Relaxed structures: Ag2CdSiS4

In Ag2CdSiS4, one Cd atom in 4 was replaced by As, Nb or Hf. All runs used one cell of 32 atoms, in which the atoms and the lattice relaxed.

As substituting for Cd in Ag2CdSiS4 (Pmn21), 1 in 4, spin-polarized, relaxed in r2SCAN:
32
Lattice="0 6.9249 6.658 0 -6.8202 6.5495 7.8862 0.0523 6.6038" pbc="T T T"
Ag 1.956 1.344 3.328
Cd 0 -2.537 3.507
S 2.078 -1.166 4.058
S 0 2.606 4.556
Si 0 -4.61 6.644
Ag 1.859 -1.261 6.595
Ag 5.988 -1.18 6.616
Cd 4.005 2.507 6.725
Si 0 2.362 6.754
S 1.751 1.249 7.27
S 1.749 -5.648 7.366
S 6.137 1.224 7.42
S 0 -2.686 7.458
S 0 4.29 7.595
S 3.957 -2.129 7.855
S 3.929 4.743 7.909
Ag 1.997 1.209 9.779
Ag 5.93 1.396 9.932
Si 4.078 -2.187 9.981
Si 3.808 4.685 10.035
As 0 -1.982 10.559
S 4.019 -4.188 10.708
S 5.808 -1.114 10.662
S 2.421 -1.109 10.762
S 3.867 2.685 10.763
S 5.465 5.764 10.816
S 0 2.095 11.163
Ag 6.027 -1.209 13.199
Ag 1.898 -1.128 13.22
Cd 3.881 2.559 13.329
S 6.135 1.302 13.874
Ag 5.889 1.261 16.383

As substituting for Cd in Ag2CdSiS4 (Pmn21), 1 in 4, spin-polarized, relaxed in PBEsol:
32
Lattice="0 6.7657 6.5098 0 -6.7541 6.498 7.821 0.0058 6.5039" pbc="T T T"
Ag 1.895 1.279 3.272
Cd 0 -2.494 3.552
S 2.053 -1.137 4.078
S 0 2.515 4.45
Ag 6.101 -1.233 6.416
Si 0 -4.574 6.605
Ag 1.89 -1.377 6.57
Si 0 2.221 6.639
Cd 3.965 2.407 6.586
S 1.762 1.118 7.154
S 1.753 -5.635 7.297
S 6.068 1.125 7.303
S 0 -2.657 7.465
S 0 4.14 7.525
S 4.032 -2.103 7.681
S 3.789 4.657 7.687
Ag 1.979 1.191 9.61
Si 4.067 -2.203 9.817
Ag 5.926 1.285 9.776
Si 3.754 4.557 9.823
S 3.953 -4.208 10.539
As 0 -1.959 10.523
S 3.868 2.552 10.545
S 2.406 -1.094 10.554
S 5.768 -1.131 10.582
S 5.415 5.666 10.56
S 0 1.969 10.968
Ag 1.72 -1.227 12.92
Ag 5.931 -1.371 13.074
Cd 3.856 2.412 13.09
S 6.059 1.124 13.658
Ag 5.842 1.197 16.114

Nb substituting for Cd in Ag2CdSiS4 (Pmn21), 1 in 4, spin-polarized, relaxed in r2SCAN:
32
Lattice="0 7.0096 6.5519 0 -7.0632 6.6075 7.6342 -0.0268 6.5797" pbc="T T T"
Ag 1.958 1.255 3.276
Cd 0 -2.478 3.503
S 2.119 -1.162 4.115
S 0 2.322 4.533
S 0 -4.744 4.618
Ag 5.882 -1.297 6.527
Ag 1.702 -1.312 6.617
Si 0 -4.823 6.743
Si 0 2.23 6.716
Cd 3.827 2.534 6.671
S 5.893 1.14 7.346
S 1.741 1.158 7.343
S 1.741 -5.897 7.374
S 0 4.21 7.504
S 0 -2.873 7.653
S 3.83 -2.243 7.831
S 3.804 4.793 7.804
Ag 1.925 1.151 9.866
Ag 5.676 1.228 9.855
Si 3.802 4.733 9.932
Si 3.833 -2.304 9.96
Nb 0 -2.584 10.109
S 2.014 -1.286 10.62
S 5.62 5.751 10.592
S 3.857 -4.294 10.719
S 5.515 -1.189 10.695
S 3.777 2.742 10.692
Ag 1.752 -1.323 13.107
Ag 5.932 -1.339 13.197
Cd 3.808 2.507 13.251
S 5.893 1.131 13.923
Ag 5.709 1.125 16.445

Nb substituting for Cd in Ag2CdSiS4 (Pmn21), 1 in 4, spin-polarized, relaxed in PBEsol:
32
Lattice="0 6.8608 6.4631 0 -6.9363 6.5424 7.5976 -0.0377 6.5027" pbc="T T T"
Ag 1.934 1.257 3.225
Cd 0 -2.405 3.511
S 2.101 -1.105 4.094
S 0 2.272 4.444
S 0 -4.678 4.552
Ag 5.881 -1.333 6.427
Ag 1.681 -1.341 6.539
Si 0 2.157 6.643
Cd 3.815 2.455 6.585
Si 0 -4.75 6.686
S 1.744 -5.835 7.307
S 1.749 1.086 7.267
S 5.853 1.064 7.268
S 0 4.139 7.441
S 0 -2.799 7.625
S 3.816 -2.181 7.7
Ag 1.906 1.143 9.736
Ag 5.664 1.219 9.727
Si 3.82 -2.264 9.835
Si 3.777 4.634 9.795
Nb 0 -2.514 10.036
S 1.99 -1.243 10.504
S 3.758 2.634 10.55
S 5.608 5.655 10.464
S 3.84 -4.265 10.589
S 5.496 -1.142 10.597
Ag 1.716 -1.371 12.929
Ag 5.916 -1.379 13.042
Cd 3.783 2.417 13.088
S 5.848 1.049 13.77
S 3.781 -2.219 14.203
Ag 5.692 1.106 16.239

Hf substituting for Cd in Ag2CdSiS4 (Pmn21), 1 in 4, relaxed in r2SCAN:
32
Lattice="0 6.9747 6.5753 0 -7.0255 6.6281 7.7168 -0.0254 6.6017" pbc="T T T"
Ag 1.958 1.25 3.271
Cd 0 -2.412 3.551
S 2.153 -1.156 4.149
S 0 -4.703 4.64
S 0 2.292 4.586
Ag 6.041 -1.278 6.504
Ag 1.817 -1.312 6.663
Cd 3.846 2.508 6.682
Si 0 -4.799 6.76
Si 0 2.203 6.784
S 1.753 -5.845 7.39
S 1.76 1.144 7.401
S 5.963 1.155 7.363
S 0 -2.807 7.646
S 0 4.189 7.574
S 3.942 -2.231 7.844
S 3.775 4.769 7.818
Ag 1.921 1.175 9.921
Ag 5.759 1.225 9.873
Si 3.902 -2.306 9.977
Si 3.815 4.694 9.951
Hf 0 -2.572 10.117
S 2.035 -1.294 10.623
S 5.682 5.706 10.596
S 3.89 -4.3 10.743
S 3.827 2.7 10.717
S 5.563 -1.182 10.75
Ag 1.676 -1.304 13.106
Ag 5.899 -1.337 13.265
Cd 3.871 2.483 13.284
S 5.957 1.118 14.003
Ag 5.796 1.15 16.523

Hf substituting for Cd in Ag2CdSiS4 (Pmn21), 1 in 4, relaxed in PBEsol:
32
Lattice="0 6.8282 6.4735 0 -6.9124 6.5621 7.6812 -0.0421 6.5178" pbc="T T T"
Ag 1.922 1.221 3.224
Cd 0 -2.366 3.555
S 2.126 -1.119 4.149
S 0 2.23 4.494
S 0 -4.662 4.573
Ag 1.861 -1.373 6.626
Cd 3.84 2.426 6.597
Si 0 -4.742 6.704
Si 0 2.101 6.697
S 1.757 -5.798 7.325
S 1.777 1.056 7.311
S 5.924 1.072 7.281
S 0 4.095 7.497
S 0 -2.737 7.589
S 3.999 -2.175 7.703
S 3.682 4.695 7.659
Ag 5.759 1.179 9.742
Si 3.902 -2.274 9.841
Ag 1.932 1.206 9.772
Si 3.779 4.596 9.797
Hf 0 -2.493 10.052
S 5.637 5.649 10.429
S 2.044 -1.221 10.473
S 3.84 -4.273 10.614
S 3.841 2.598 10.57
S 5.555 -1.162 10.667
Ag 6.124 5.518 12.814
Ag 1.557 -1.352 12.858
Ag 5.821 -1.416 13.143
Cd 3.842 2.384 13.115
S 5.904 1.014 13.828
Ag 5.75 1.164 16.29
